Relaxed structures from a DFT study of these cases:
- B in place of one Mo atom in the top plane of the Mo(110) surface
- B in place of one Mo atom 2.1 Å below the Mo(110) surface
- B in place of one Mo atom 4.4 Å below the Mo(110) surface

They can include metastable forms, forms that only their symmetry keeps from distorting, and reference structures, such as a clean host or a free molecule. Many lattices were held, and may come from another functional. Learned potentials proposed many of the starting structures, and made any amorphous part.

A slab (1 B and 47 Mo atoms), relaxed in rev-vdW-DF2 with the first 16 atoms held:
48
Lattice="7.7127 0 0 -2.5709 7.2716 0 0 0 24.6" pbc="T T F"
Mo 0 0 5.5
Mo 2.571 0.909 5.5
Mo 5.142 1.818 5.5
Mo 0 2.727 5.5
Mo 2.571 3.636 5.5
Mo 5.142 4.545 5.5
Mo 0 5.454 5.5
Mo 2.571 6.363 5.5
Mo 3.856 0 7.727
Mo 6.427 0.909 7.727
Mo 1.286 1.818 7.727
Mo 3.856 2.727 7.727
Mo -1.286 3.636 7.727
Mo 1.286 4.545 7.727
Mo 3.856 5.454 7.727
Mo -1.286 6.363 7.727
Mo 0 0 9.957
Mo 2.57 0.91 9.951
Mo 5.141 1.819 9.964
Mo 0.001 2.727 9.951
Mo 2.573 3.639 9.956
Mo 5.141 4.543 9.958
Mo 0.001 5.454 9.964
Mo 2.569 6.361 9.957
Mo 3.855 0 12.186
Mo 6.422 0.914 12.176
Mo 1.289 1.823 12.189
Mo 3.853 2.725 12.191
Mo -1.285 3.635 12.187
Mo 1.285 4.541 12.19
Mo 3.855 5.452 12.185
Mo -1.279 6.359 12.176
Mo 0.003 0.005 14.382
Mo 2.573 0.894 14.424
Mo 5.142 1.813 14.439
Mo -0.014 2.725 14.424
Mo 5.13 4.554 14.431
Mo -0.004 5.453 14.44
Mo 2.583 6.356 14.429
Mo 2.581 3.651 14.453
B 4.149 5.872 16.087
Mo 3.854 0.02 16.549
Mo 6.457 0.848 16.531
Mo 1.276 1.801 16.545
Mo 3.841 2.667 16.517
Mo -1.264 3.641 16.549
Mo 1.234 4.51 16.517
Mo -1.354 6.368 16.531

A slab (1 B and 47 Mo atoms), relaxed in rev-vdW-DF2 with the first 16 atoms held:
48
Lattice="7.7127 0 0 -2.5709 7.2716 0 0 0 24.6" pbc="T T F"
Mo 0 0 5.5
Mo 2.571 0.909 5.5
Mo 5.142 1.818 5.5
Mo 0 2.727 5.5
Mo 2.571 3.636 5.5
Mo 5.142 4.545 5.5
Mo 0 5.454 5.5
Mo 2.571 6.363 5.5
Mo 3.856 0 7.727
Mo 6.427 0.909 7.727
Mo 1.286 1.818 7.727
Mo 3.856 2.727 7.727
Mo -1.286 3.636 7.727
Mo 1.286 4.545 7.727
Mo 3.856 5.454 7.727
Mo -1.286 6.363 7.727
Mo 2.577 0.905 9.949
Mo -0.011 2.734 9.933
Mo 5.139 1.812 9.956
Mo 2.576 3.638 9.963
Mo 5.146 4.542 9.969
Mo 0.004 5.458 9.956
Mo 2.574 6.36 9.966
Mo 5.141 7.266 9.963
Mo 1.261 1.835 12.135
Mo 3.85 0.004 12.196
Mo 6.436 0.903 12.187
Mo 3.855 2.712 12.191
Mo 6.423 3.638 12.166
Mo 1.294 4.538 12.187
Mo 3.868 5.445 12.203
Mo -1.272 6.369 12.192
B 2.44 1.013 13.79
Mo 5.146 1.81 14.395
Mo -0.015 2.737 14.413
Mo 5.138 4.547 14.428
Mo 0.008 5.449 14.396
Mo 2.635 6.317 14.391
Mo 0.132 0.056 14.467
Mo 2.562 3.492 14.467
Mo 3.22 0.45 15.726
Mo 6.375 0.941 16.494
Mo 1.237 4.581 16.496
Mo 3.809 5.486 16.503
Mo 1.125 1.931 16.614
Mo 3.856 2.848 16.633
Mo 6.385 3.664 16.566
Mo -1.4 6.323 16.632

A slab (1 B and 47 Mo atoms), relaxed in rev-vdW-DF2 with the first 16 atoms held:
48
Lattice="7.7127 0 0 -2.5709 7.2716 0 0 0 24.6" pbc="T T F"
Mo 0 0 5.5
Mo 2.571 0.909 5.5
Mo 5.142 1.818 5.5
Mo 0 2.727 5.5
Mo 2.571 3.636 5.5
Mo 5.142 4.545 5.5
Mo 0 5.454 5.5
Mo 2.571 6.363 5.5
Mo 3.856 0 7.727
Mo 6.427 0.909 7.727
Mo 1.286 1.818 7.727
Mo 3.856 2.727 7.727
Mo -1.286 3.636 7.727
Mo 1.286 4.545 7.727
Mo 3.856 5.454 7.727
Mo -1.286 6.363 7.727
Mo 5.143 1.816 9.949
Mo 2.569 3.636 9.949
Mo 2.571 0.909 9.957
Mo 0.006 2.721 9.964
Mo 5.145 4.549 9.964
Mo -0.001 5.45 9.954
Mo 2.564 6.367 9.964
Mo 5.139 7.27 9.954
Mo 3.84 0.004 12.188
Mo 6.422 0.907 12.167
Mo 1.294 1.803 12.188
Mo 3.847 2.713 12.184
Mo 6.422 3.631 12.161
Mo 1.285 4.539 12.168
Mo 3.853 5.447 12.161
Mo -1.269 6.385 12.199
Mo 5.127 1.808 14.384
Mo -0.009 2.709 14.378
Mo 2.567 3.618 14.383
Mo 5.132 4.531 14.388
Mo -0.022 5.434 14.391
Mo 2.557 6.349 14.378
Mo 5.132 7.243 14.391
B 2.288 0.51 14.697
Mo 1.27 1.767 16.415
Mo 3.841 2.704 16.411
Mo 1.242 7.241 16.415
Mo 6.422 0.888 16.493
Mo 6.42 3.631 16.542
Mo 1.268 4.532 16.493
Mo 3.855 5.445 16.542
Mo -1.311 6.326 16.484

A slab (1 B and 47 Mo atoms), relaxed in rev-vdW-DF2 with the first 16 atoms held:
48
Lattice="7.7127 0 0 -2.5709 7.2716 0 0 0 24.6" pbc="T T F"
Mo 0 0 5.5
Mo 2.571 0.909 5.5
Mo 5.142 1.818 5.5
Mo 0 2.727 5.5
Mo 2.571 3.636 5.5
Mo 5.142 4.545 5.5
Mo 0 5.454 5.5
Mo 2.571 6.363 5.5
Mo 3.856 0 7.727
Mo 6.427 0.909 7.727
Mo 1.286 1.818 7.727
Mo 3.856 2.727 7.727
Mo -1.286 3.636 7.727
Mo 1.286 4.545 7.727
Mo 3.856 5.454 7.727
Mo -1.286 6.363 7.727
Mo 5.135 1.808 9.948
Mo 0.001 2.727 9.94
Mo 5.141 4.546 9.94
Mo 2.58 0.904 9.957
Mo 2.569 3.635 9.959
Mo 0.011 5.469 9.981
Mo 2.563 6.37 9.957
Mo 5.142 7.269 9.959
B 4.074 0.308 11.693
Mo 6.383 0.897 12.148
Mo 3.859 2.682 12.148
Mo 1.283 1.809 12.162
Mo 6.422 3.628 12.154
Mo 1.28 4.561 12.154
Mo 3.85 5.448 12.162
Mo -1.269 6.362 12.154
Mo 2.562 0.898 14.354
Mo 5.12 1.787 14.363
Mo -0.017 2.717 14.378
Mo 2.56 3.62 14.372
Mo 5.138 4.526 14.378
Mo 0 5.454 14.355
Mo 2.564 6.35 14.354
Mo 5.131 7.256 14.372
Mo 6.412 0.883 16.489
Mo 1.301 1.782 16.48
Mo 3.837 2.704 16.489
Mo 6.416 3.62 16.466
Mo 1.284 4.539 16.493
Mo 3.817 5.456 16.48
Mo -1.291 6.359 16.492
Mo 1.269 7.249 16.485
